Relaxed crystal structures

La2MgPdO6 (R-3), relaxed in r2SCAN+rVV10:
{"group": "R-3", "cell": {"a": 5.619, "c": 13.302}, "sites": [["Pd", "3a", 0, 0, 0], ["Mg", "3b", 0, 0, 0.5], ["La", "6c", 0, 0, 0.2492], ["O", "18f", 0.0919, 0.3285, 0.0833]]}

LaPdSbO6 (P312), relaxed in r2SCAN+rVV10:
{"group": "P312", "cell": {"a": 5.221, "c": 5.209}, "sites": [["La", "1a", 0, 0, 0], ["Pd", "1d", "1/3", "2/3", 0.5], ["Sb", "1f", "2/3", "1/3", 0.5], ["O", "6l", 0.3675, 0.0011, 0.2881]]}

LaPdAsO6 (P312), relaxed in r2SCAN+rVV10:
{"group": "P312", "cell": {"a": 5.046, "c": 5.184}, "sites": [["La", "1a", 0, 0, 0], ["Pd", "1d", "1/3", "2/3", 0.5], ["As", "1f", "2/3", "1/3", 0.5], ["O", "6l", 0.3821, 0.0227, 0.297]]}

PdRe2O8 (C2/m), relaxed in r2SCAN+rVV10:
{"group": "C2/m", "cell": {"a": 10.656, "b": 5.594, "c": 5.759, "beta": 97.95}, "sites": [["Pd", "2a", 0, 0, 0], ["Re", "4i", 0.1414, 0.5, 0.2926], ["O", "8j", 0.042, 0.2483, 0.2434], ["O", "4i", 0.2544, 0.5, 0.1114], ["O", "4i", 0.2094, 0.5, 0.5797]]}
